Relaxed structures from a DFT study of CdTe (F-43m); in shear on (111) along [1-10]

They can include metastable forms, forms that only their symmetry keeps from distorting, and reference structures, such as a clean host or a free molecule. Many lattices were held, and may come from another functional.

The crystal (1 Cd and 1 Te atoms), relaxed in r2SCAN with its shear strain held at 1.4% and its other strains free:
2
Lattice="-2.27 -1.3391 3.7836 2.3637 -1.3391 3.7836 0.0652 2.6743 3.7836" pbc="T T T"
Te 0.043 -0.001 2.838
Cd 2.361 -1.339 3.784

The crystal (1 Cd and 1 Te atoms), relaxed in r2SCAN with its shear strain held at 3.5% and its other strains free:
2
Lattice="-2.1995 -1.341 3.7839 2.4328 -1.341 3.7839 0.1639 2.673 3.7839" pbc="T T T"
Te 0.106 -0.002 2.838
Cd 2.426 -1.341 3.784

The crystal (1 Cd and 1 Te atoms), relaxed in r2SCAN with its shear strain held at 7% and its other strains free:
2
Lattice="-2.0765 -1.3715 3.7836 2.5421 -1.3715 3.7836 0.329 2.6487 3.7836" pbc="T T T"
Te 0.212 -0.023 2.835
Cd 2.529 -1.372 3.786

The crystal (1 Cd and 1 Te atoms), relaxed in r2SCAN with its shear strain held at 10.5% and its other strains free:
2
Lattice="-1.9518 -1.4133 3.7826 2.6482 -1.4133 3.7826 0.4955 2.616 3.7826" pbc="T T T"
Te 0.317 -0.051 2.831
Cd 2.629 -1.415 3.789

The crystal (1 Cd and 1 Te atoms), relaxed in r2SCAN with its shear strain held at 14% and its other strains free:
2
Lattice="-1.8241 -1.4729 3.7791 2.7509 -1.4729 3.7791 0.6623 2.5684 3.7791" pbc="T T T"
Te 0.422 -0.092 2.825
Cd 2.726 -1.475 3.789

The crystal (1 Cd and 1 Te atoms), relaxed in r2SCAN with its shear strain held at 17.5% and its other strains free:
2
Lattice="-1.6972 -1.5386 3.7719 2.8512 -1.5386 3.7719 0.8325 2.5146 3.7719" pbc="T T T"
Te 0.527 -0.138 2.815
Cd 2.821 -1.541 3.786

The crystal (1 Cd and 1 Te atoms), relaxed in r2SCAN with its shear strain held at 21% and its other strains free:
2
Lattice="-1.5679 -1.6159 3.7628 2.9478 -1.6159 3.7628 1.0038 2.4513 3.7628" pbc="T T T"
Te 0.631 -0.191 2.802
Cd 2.913 -1.62 3.783

The crystal (1 Cd and 1 Te atoms), relaxed in r2SCAN with its shear strain held at 24.5% and its other strains free:
2
Lattice="-1.4377 -1.7053 3.7494 3.0434 -1.7053 3.7494 1.1753 2.3767 3.7494" pbc="T T T"
Te 0.734 -0.254 2.786
Cd 3.005 -1.71 3.775

The crystal (1 Cd and 1 Te atoms), relaxed in r2SCAN with its shear strain held at 28% and its other strains free:
2
Lattice="-1.3069 -1.7942 3.7315 3.1411 -1.7942 3.7315 1.3441 2.2988 3.7315" pbc="T T T"
Te 0.838 -0.317 2.765
Cd 3.098 -1.8 3.765

The crystal (1 Cd and 1 Te atoms), relaxed in r2SCAN with its shear strain held at 31.5% and its other strains free:
2
Lattice="-1.1714 -1.877 3.7116 3.2436 -1.877 3.7116 1.5035 2.2253 3.7116" pbc="T T T"
Te 0.944 -0.375 2.741
Cd 3.194 -1.884 3.755

The crystal (1 Cd and 1 Te atoms), relaxed in r2SCAN with its shear strain held at 35% and its other strains free:
2
Lattice="-1.0292 -1.9584 3.6916 3.3496 -1.9584 3.6916 1.6525 2.1524 3.6916" pbc="T T T"
Te 1.051 -0.433 2.713
Cd 3.291 -1.967 3.747

The crystal (1 Cd and 1 Te atoms), relaxed in r2SCAN with its shear strain held at 42% and its other strains free:
2
Lattice="-0.7147 -2.0703 3.659 3.5897 -2.0703 3.659 1.8925 2.0456 3.659" pbc="T T T"
Te 1.282 -0.511 2.649
Cd 3.5 -2.083 3.754

The crystal (1 Cd and 1 Te atoms), relaxed in r2SCAN with its shear strain held at 40.25% and its other strains free:
2
Lattice="-0.7983 -2.0499 3.6675 3.5258 -2.0499 3.6675 1.8413 2.0645 3.6675" pbc="T T T"
Te 1.222 -0.498 2.667
Cd 3.446 -2.061 3.751

The crystal (1 Cd and 1 Te atoms), relaxed in r2SCAN with its shear strain held at 38.5% and its other strains free:
2
Lattice="-0.8776 -2.02 3.676 3.4653 -2.02 3.676 1.7825 2.0935 3.676" pbc="T T T"
Te 1.164 -0.476 2.685
Cd 3.394 -2.03 3.748

The crystal (1 Cd and 1 Te atoms), relaxed in PBEsol with its shear strain held at 1.4% and its other strains free:
2
Lattice="-2.2478 -1.3262 3.7465 2.3397 -1.3262 3.7465 0.0654 2.6481 3.7465" pbc="T T T"
Te 0.041 -0.001 2.81
Cd 2.338 -1.326 3.747

The crystal (1 Cd and 1 Te atoms), relaxed in PBEsol with its shear strain held at 3.5% and its other strains free:
2
Lattice="-2.1775 -1.3278 3.7461 2.4098 -1.3278 3.7461 0.1611 2.6462 3.7461" pbc="T T T"
Te 0.106 -0.002 2.809
Cd 2.402 -1.328 3.746

The crystal (1 Cd and 1 Te atoms), relaxed in PBEsol with its shear strain held at 7% and its other strains free:
2
Lattice="-2.0571 -1.356 3.7441 2.5196 -1.356 3.7441 0.3243 2.6233 3.7441" pbc="T T T"
Te 0.211 -0.022 2.806
Cd 2.506 -1.356 3.746

The crystal (1 Cd and 1 Te atoms), relaxed in PBEsol with its shear strain held at 10.5% and its other strains free:
2
Lattice="-1.932 -1.3951 3.7436 2.6235 -1.3951 3.7436 0.4887 2.5941 3.7436" pbc="T T T"
Te 0.315 -0.048 2.802
Cd 2.603 -1.397 3.749

The crystal (1 Cd and 1 Te atoms), relaxed in PBEsol with its shear strain held at 14% and its other strains free:
2
Lattice="-1.8054 -1.4488 3.7413 2.7248 -1.4488 3.7413 0.6541 2.5516 3.7413" pbc="T T T"
Te 0.419 -0.084 2.796
Cd 2.699 -1.451 3.751

The crystal (1 Cd and 1 Te atoms), relaxed in PBEsol with its shear strain held at 17.5% and its other strains free:
2
Lattice="-1.6788 -1.5138 3.7339 2.8235 -1.5138 3.7339 0.8221 2.5008 3.7339" pbc="T T T"
Te 0.523 -0.128 2.787
Cd 2.792 -1.518 3.748

The crystal (1 Cd and 1 Te atoms), relaxed in PBEsol with its shear strain held at 21% and its other strains free:
2
Lattice="-1.5511 -1.5887 3.7228 2.9207 -1.5887 3.7228 0.9906 2.4391 3.7228" pbc="T T T"
Te 0.626 -0.179 2.773
Cd 2.885 -1.594 3.742

The crystal (1 Cd and 1 Te atoms), relaxed in PBEsol with its shear strain held at 24.5% and its other strains free:
2
Lattice="-1.4216 -1.6759 3.7091 3.0148 -1.6759 3.7091 1.1604 2.3671 3.7091" pbc="T T T"
Te 0.729 -0.24 2.756
Cd 2.974 -1.682 3.734

The crystal (1 Cd and 1 Te atoms), relaxed in PBEsol with its shear strain held at 28% and its other strains free:
2
Lattice="-1.2902 -1.7637 3.6916 3.1102 -1.7637 3.6916 1.3269 2.291 3.6916" pbc="T T T"
Te 0.832 -0.301 2.735
Cd 3.064 -1.771 3.725

The crystal (1 Cd and 1 Te atoms), relaxed in PBEsol with its shear strain held at 31.5% and its other strains free:
2
Lattice="-1.1565 -1.8486 3.6696 3.2089 -1.8486 3.6696 1.4879 2.2161 3.6696" pbc="T T T"
Te 0.937 -0.362 2.709
Cd 3.157 -1.857 3.713

The crystal (1 Cd and 1 Te atoms), relaxed in PBEsol with its shear strain held at 38.5% and its other strains free:
2
Lattice="-0.864 -1.9999 3.6279 3.4236 -1.9999 3.6279 1.7674 2.0779 3.6279" pbc="T T T"
Te 1.157 -0.469 2.645
Cd 3.349 -2.011 3.703

The crystal (1 Cd and 1 Te atoms), relaxed in PBEsol with its shear strain held at 35% and its other strains free:
2
Lattice="-1.0146 -1.9292 3.6499 3.312 -1.9292 3.6499 1.6363 2.1437 3.6499" pbc="T T T"
Te 1.045 -0.418 2.681
Cd 3.251 -1.939 3.707

The crystal (1 Cd and 1 Te atoms), relaxed in RPBE with its shear strain held at 1.4% and its other strains free:
2
Lattice="-2.3261 -1.3723 3.8779 2.4228 -1.3723 3.8779 0.0662 2.7411 3.8779" pbc="T T T"
Te 0.043 -0.001 2.908
Cd 2.42 -1.372 3.878

The crystal (1 Cd and 1 Te atoms), relaxed in RPBE with its shear strain held at 3.5% and its other strains free:
2
Lattice="-2.2533 -1.3739 3.8781 2.4948 -1.3739 3.8781 0.1657 2.7397 3.8781" pbc="T T T"
Te 0.108 -0.002 2.908
Cd 2.488 -1.374 3.878

The crystal (1 Cd and 1 Te atoms), relaxed in RPBE with its shear strain held at 7% and its other strains free:
2
Lattice="-2.1257 -1.3989 3.879 2.6085 -1.3989 3.879 0.3316 2.7213 3.879" pbc="T T T"
Te 0.216 -0.018 2.907
Cd 2.596 -1.4 3.881

The crystal (1 Cd and 1 Te atoms), relaxed in RPBE with its shear strain held at 10.5% and its other strains free:
2
Lattice="-1.9993 -1.4334 3.8778 2.7227 -1.4334 3.8778 0.4982 2.6903 3.8778" pbc="T T T"
Te 0.324 -0.044 2.904
Cd 2.704 -1.434 3.882

The crystal (1 Cd and 1 Te atoms), relaxed in RPBE with its shear strain held at 14% and its other strains free:
2
Lattice="-1.8688 -1.4795 3.8756 2.8321 -1.4795 3.8756 0.6654 2.6531 3.8756" pbc="T T T"
Te 0.431 -0.074 2.899
Cd 2.808 -1.482 3.883

The crystal (1 Cd and 1 Te atoms), relaxed in RPBE with its shear strain held at 17.5% and its other strains free:
2
Lattice="-1.7345 -1.5382 3.8738 2.937 -1.5382 3.8738 0.8334 2.6065 3.8738" pbc="T T T"
Te 0.538 -0.113 2.893
Cd 2.908 -1.543 3.886

The crystal (1 Cd and 1 Te atoms), relaxed in RPBE with its shear strain held at 21% and its other strains free:
2
Lattice="-1.5986 -1.6065 3.8702 3.0404 -1.6065 3.8702 1.0013 2.5507 3.8702" pbc="T T T"
Te 0.645 -0.159 2.885
Cd 3.006 -1.613 3.888

The crystal (1 Cd and 1 Te atoms), relaxed in RPBE with its shear strain held at 24.5% and its other strains free:
2
Lattice="-1.4631 -1.6789 3.8605 3.1455 -1.6789 3.8605 1.1679 2.4901 3.8605" pbc="T T T"
Te 0.753 -0.209 2.873
Cd 3.105 -1.687 3.883

The crystal (1 Cd and 1 Te atoms), relaxed in RPBE with its shear strain held at 28% and its other strains free:
2
Lattice="-1.3245 -1.7556 3.8489 3.251 -1.7556 3.8489 1.331 2.4238 3.8489" pbc="T T T"
Te 0.86 -0.262 2.857
Cd 3.205 -1.766 3.879

The crystal (1 Cd and 1 Te atoms), relaxed in RPBE with its shear strain held at 31.5% and its other strains free:
2
Lattice="-1.1833 -1.8336 3.8364 3.3563 -1.8336 3.8364 1.4917 2.3546 3.8364" pbc="T T T"
Te 0.968 -0.316 2.838
Cd 3.304 -1.845 3.875

The crystal (1 Cd and 1 Te atoms), relaxed in RPBE with its shear strain held at 35% and its other strains free:
2
Lattice="-1.0373 -1.9139 3.8225 3.4636 -1.9139 3.8225 1.6456 2.2825 3.8225" pbc="T T T"
Te 1.077 -0.372 2.817
Cd 3.404 -1.928 3.873

The crystal (1 Cd and 1 Te atoms), relaxed in RPBE with its shear strain held at 42% and its other strains free:
2
Lattice="-0.724 -2.0319 3.7903 3.6982 -2.0319 3.7903 1.912 2.18 3.7903" pbc="T T T"
Te 1.307 -0.449 2.763
Cd 3.613 -2.054 3.87

The crystal (1 Cd and 1 Te atoms), relaxed in RPBE with its shear strain held at 45.5% and its other strains free:
2
Lattice="-0.5463 -2.0667 3.7725 3.8271 -2.0667 3.7725 2.0126 2.155 3.7725" pbc="T T T"
Te 1.432 -0.466 2.728
Cd 3.718 -2.095 3.874

The crystal (1 Cd and 1 Te atoms), relaxed in RPBE with its shear strain held at 38.5% and its other strains free:
2
Lattice="-0.8853 -1.9778 3.8058 3.5788 -1.9778 3.8058 1.7855 2.2263 3.8058" pbc="T T T"
Te 1.19 -0.415 2.791
Cd 3.509 -1.996 3.869
